Relaxed structures from a DFT study of SiHCl3 adsorbed on Co(0001)

They can include metastable forms and reference structures, such as a clean host or a free molecule. Learned potentials proposed many of the starting structures, and made any amorphous part.

A slab (Cl3Co64HSi, net moment 103.9 μB), relaxed in rev-vdW-DF2 with the first 32 atoms held:
69
Lattice="9.913 0 0 -4.9565 8.5849 0 0 0 25" pbc="T T F"
Co 0 1.431 6
Co 2.478 1.431 6
Co 4.957 1.431 6
Co 7.435 1.431 6
Co -1.239 3.577 6
Co 1.239 3.577 6
Co 3.717 3.577 6
Co 6.196 3.577 6
Co -2.478 5.723 6
Co 0 5.723 6
Co 2.478 5.723 6
Co 4.957 5.723 6
Co -3.717 7.87 6
Co -1.239 7.87 6
Co 1.239 7.87 6
Co 3.717 7.87 6
Co 1.239 0.715 8.001
Co 3.717 0.715 8.001
Co 6.196 0.715 8.001
Co 8.674 0.715 8.001
Co 0 2.862 8.001
Co 2.478 2.862 8.001
Co 4.957 2.862 8.001
Co 7.435 2.862 8.001
Co -1.239 5.008 8.001
Co 1.239 5.008 8.001
Co 3.717 5.008 8.001
Co 6.196 5.008 8.001
Co -2.478 7.154 8.001
Co 0 7.154 8.001
Co 2.478 7.154 8.001
Co 4.957 7.154 8.001
Co 0.01 1.424 10.04
Co 2.489 1.425 10.039
Co 4.967 1.425 10.039
Co 7.446 1.424 10.04
Co -1.228 3.573 10.041
Co 1.25 3.571 10.039
Co 3.728 3.571 10.04
Co 6.206 3.571 10.039
Co -2.466 5.718 10.048
Co 0.008 5.718 10.047
Co 2.489 5.717 10.039
Co 4.967 5.717 10.039
Co -3.706 7.862 10.042
Co -1.229 7.861 10.047
Co 1.249 7.862 10.04
Co 3.728 7.864 10.04
Co 1.244 0.715 11.978
Co 3.725 0.718 11.979
Co 6.205 0.714 11.978
Co 8.681 0.711 11.984
Co 0.01 2.852 11.977
Co 2.486 2.857 11.983
Co 4.964 2.857 11.983
Co 7.439 2.852 11.977
Co -1.232 4.997 11.996
Co 1.253 5 11.978
Co 3.725 5.003 11.983
Co 6.197 5 11.978
Co 2.49 7.15 11.978
Co 4.96 7.149 11.979
Co -2.476 7.153 11.993
Co 0.014 7.154 11.991
Cl -1.225 4.522 15.223
Cl -2.862 7.436 15.288
Cl 0.479 7.395 15.305
Si -1.206 6.435 15.956
H -1.214 6.395 17.431

A slab (Cl3Co64HSi, net moment 103.9 μB), relaxed in rev-vdW-DF2 with the first 32 atoms held:
69
Lattice="9.913 0 0 -4.9565 8.5849 0 0 0 25" pbc="T T F"
Co 0 1.431 6
Co 2.478 1.431 6
Co 4.957 1.431 6
Co 7.435 1.431 6
Co -1.239 3.577 6
Co 1.239 3.577 6
Co 3.717 3.577 6
Co 6.196 3.577 6
Co -2.478 5.723 6
Co 0 5.723 6
Co 2.478 5.723 6
Co 4.957 5.723 6
Co -3.717 7.87 6
Co -1.239 7.87 6
Co 1.239 7.87 6
Co 3.717 7.87 6
Co 1.239 0.715 8.001
Co 3.717 0.715 8.001
Co 6.196 0.715 8.001
Co 8.674 0.715 8.001
Co 0 2.862 8.001
Co 2.478 2.862 8.001
Co 4.957 2.862 8.001
Co 7.435 2.862 8.001
Co -1.239 5.008 8.001
Co 1.239 5.008 8.001
Co 3.717 5.008 8.001
Co 6.196 5.008 8.001
Co -2.478 7.154 8.001
Co 0 7.154 8.001
Co 2.478 7.154 8.001
Co 4.957 7.154 8.001
Co 0.012 1.424 10.04
Co 2.489 1.424 10.04
Co 4.967 1.425 10.039
Co 7.445 1.425 10.039
Co -1.229 3.571 10.039
Co 1.25 3.573 10.041
Co 3.729 3.571 10.039
Co 6.206 3.571 10.04
Co -2.468 5.717 10.039
Co 0.013 5.718 10.048
Co 2.487 5.718 10.048
Co 4.968 5.717 10.039
Co -3.706 7.864 10.04
Co -1.227 7.863 10.041
Co 1.25 7.861 10.047
Co 3.727 7.863 10.041
Co 1.247 0.711 11.984
Co 3.723 0.715 11.979
Co 6.203 0.718 11.978
Co 8.684 0.715 11.977
Co 0.005 2.853 11.977
Co 2.489 2.853 11.977
Co 4.965 2.857 11.983
Co 7.442 2.858 11.983
Co -1.238 5 11.978
Co 1.247 4.997 11.995
Co 3.732 5 11.977
Co 6.204 5.003 11.983
Co -2.474 7.15 11.979
Co 4.97 7.15 11.977
Co 0.002 7.153 11.992
Co 2.492 7.154 11.993
Cl 1.271 4.518 15.24
Cl -0.4 7.412 15.307
Cl 2.942 7.413 15.255
Si 1.281 6.438 15.951
H 1.305 6.416 17.426

A slab (Cl3Co64HSi, net moment 103.9 μB), relaxed in rev-vdW-DF2 with the first 32 atoms held:
69
Lattice="9.913 0 0 -4.9565 8.5849 0 0 0 25" pbc="T T F"
Co 0 1.431 6
Co 2.478 1.431 6
Co 4.957 1.431 6
Co 7.435 1.431 6
Co -1.239 3.577 6
Co 1.239 3.577 6
Co 3.717 3.577 6
Co 6.196 3.577 6
Co -2.478 5.723 6
Co 0 5.723 6
Co 2.478 5.723 6
Co 4.957 5.723 6
Co -3.717 7.87 6
Co -1.239 7.87 6
Co 1.239 7.87 6
Co 3.717 7.87 6
Co 1.239 0.715 8.001
Co 3.717 0.715 8.001
Co 6.196 0.715 8.001
Co 8.674 0.715 8.001
Co 0 2.862 8.001
Co 2.478 2.862 8.001
Co 4.957 2.862 8.001
Co 7.435 2.862 8.001
Co -1.239 5.008 8.001
Co 1.239 5.008 8.001
Co 3.717 5.008 8.001
Co 6.196 5.008 8.001
Co -2.478 7.154 8.001
Co 0 7.154 8.001
Co 2.478 7.154 8.001
Co 4.957 7.154 8.001
Co 0.011 1.425 10.04
Co 2.488 1.424 10.04
Co 4.967 1.425 10.039
Co 7.445 1.425 10.039
Co -1.229 3.571 10.039
Co 1.25 3.573 10.042
Co 3.728 3.571 10.039
Co 6.206 3.571 10.04
Co -2.468 5.717 10.039
Co 0.013 5.718 10.048
Co 2.487 5.718 10.048
Co 4.967 5.717 10.039
Co -3.706 7.864 10.04
Co -1.227 7.863 10.041
Co 1.25 7.862 10.047
Co 3.727 7.863 10.04
Co 1.247 0.711 11.984
Co 3.723 0.715 11.978
Co 6.203 0.719 11.978
Co 8.684 0.716 11.977
Co 0.005 2.854 11.978
Co 2.488 2.853 11.978
Co 4.965 2.858 11.983
Co 7.442 2.858 11.983
Co -1.238 5 11.979
Co 1.247 4.998 11.996
Co 3.731 5 11.978
Co 6.203 5.003 11.983
Co -2.475 7.15 11.979
Co 0.002 7.154 11.993
Co 2.492 7.154 11.992
Co 4.969 7.15 11.977
Cl 1.274 4.558 15.253
Cl 2.951 7.45 15.268
Cl -0.392 7.454 15.287
Si 1.282 6.483 15.953
H 1.291 6.469 17.429

A slab (Cl3Co64HSi, net moment 103.3 μB), relaxed in rev-vdW-DF2 with the first 32 atoms held:
69
Lattice="9.913 0 0 -4.9565 8.5849 0 0 0 25" pbc="T T F"
Co 0 1.431 6
Co 2.478 1.431 6
Co 4.957 1.431 6
Co 7.435 1.431 6
Co -1.239 3.577 6
Co 1.239 3.577 6
Co 3.717 3.577 6
Co 6.196 3.577 6
Co -2.478 5.723 6
Co 0 5.723 6
Co 2.478 5.723 6
Co 4.957 5.723 6
Co -3.717 7.87 6
Co -1.239 7.87 6
Co 1.239 7.87 6
Co 3.717 7.87 6
Co 1.239 0.715 8.001
Co 3.717 0.715 8.001
Co 6.196 0.715 8.001
Co 8.674 0.715 8.001
Co 0 2.862 8.001
Co 2.478 2.862 8.001
Co 4.957 2.862 8.001
Co 7.435 2.862 8.001
Co -1.239 5.008 8.001
Co 1.239 5.008 8.001
Co 3.717 5.008 8.001
Co 6.196 5.008 8.001
Co -2.478 7.154 8.001
Co 0 7.154 8.001
Co 2.478 7.154 8.001
Co 4.957 7.154 8.001
Co 0.006 1.425 10.037
Co 7.434 1.429 10.037
Co -1.237 3.574 10.03
Co 1.249 3.572 10.029
Co 3.724 3.57 10.026
Co 6.201 3.574 10.03
Co -2.467 5.731 10.039
Co 0.007 5.72 10.018
Co 2.488 5.722 10.027
Co 4.969 5.722 10.024
Co 1.254 7.874 10.021
Co 3.729 7.867 10.035
Co 2.482 1.428 10.058
Co 4.95 1.416 10.055
Co -3.696 7.876 10.056
Co -1.231 7.876 10.094
Co 1.185 0.714 12.013
Co 6.194 0.717 11.984
Co 8.655 0.708 11.966
Co -0.027 2.876 11.954
Co 2.485 2.92 11.986
Co 4.979 2.871 11.962
Co 7.429 2.855 11.972
Co -1.233 4.993 11.96
Co 1.256 4.992 11.965
Co 3.738 5.011 11.955
Co 6.192 4.997 11.957
Co -2.488 7.114 12.043
Co 0.062 7.11 12.017
Co 2.515 7.152 11.98
Co 4.954 7.151 11.962
Co 3.723 0.734 12.145
H 1.216 6.418 12.974
Cl 2.281 1.666 13.846
Si -0.694 7.925 13.86
Cl -2.405 6.904 14.674
Cl 0.315 8.523 15.562

A slab (Cl3Co64HSi, net moment 103.9 μB), relaxed in rev-vdW-DF2 with the first 32 atoms held:
69
Lattice="9.913 0 0 -4.9565 8.5849 0 0 0 25" pbc="T T F"
Co 0 1.431 6
Co 2.478 1.431 6
Co 4.957 1.431 6
Co 7.435 1.431 6
Co -1.239 3.577 6
Co 1.239 3.577 6
Co 3.717 3.577 6
Co 6.196 3.577 6
Co -2.478 5.723 6
Co 0 5.723 6
Co 2.478 5.723 6
Co 4.957 5.723 6
Co -3.717 7.87 6
Co -1.239 7.87 6
Co 1.239 7.87 6
Co 3.717 7.87 6
Co 1.239 0.715 8.001
Co 3.717 0.715 8.001
Co 6.196 0.715 8.001
Co 8.674 0.715 8.001
Co 0 2.862 8.001
Co 2.478 2.862 8.001
Co 4.957 2.862 8.001
Co 7.435 2.862 8.001
Co -1.239 5.008 8.001
Co 1.239 5.008 8.001
Co 3.717 5.008 8.001
Co 6.196 5.008 8.001
Co -2.478 7.154 8.001
Co 0 7.154 8.001
Co 2.478 7.154 8.001
Co 4.957 7.154 8.001
Co 0.009 1.425 10.047
Co 2.489 1.424 10.039
Co 4.967 1.424 10.039
Co 7.447 1.425 10.048
Co -1.228 3.568 10.048
Co 1.248 3.57 10.041
Co 3.728 3.571 10.04
Co 6.208 3.57 10.042
Co -2.468 5.717 10.039
Co 0.01 5.717 10.039
Co 2.49 5.716 10.04
Co 4.967 5.716 10.04
Co -3.706 7.863 10.039
Co -1.229 7.863 10.04
Co 1.249 7.863 10.039
Co 3.728 7.864 10.04
Co 1.253 0.707 11.977
Co 3.725 0.71 11.983
Co 6.197 0.707 11.978
Co 8.681 0.703 11.993
Co 0.013 2.86 11.994
Co 2.491 2.857 11.977
Co 4.96 2.857 11.979
Co 7.437 2.86 11.993
Co -1.232 5.01 11.979
Co 1.249 5.007 11.977
Co 3.725 5.003 11.984
Co 6.201 5.007 11.979
Co -2.47 7.15 11.983
Co 0.007 7.15 11.983
Co 2.483 7.145 11.977
Co 4.967 7.145 11.977
Cl 8.697 0.168 15.25
Cl 0.455 3.064 15.261
Cl 7.027 3.063 15.29
Si 8.703 2.092 15.951
H -1.197 2.078 17.426
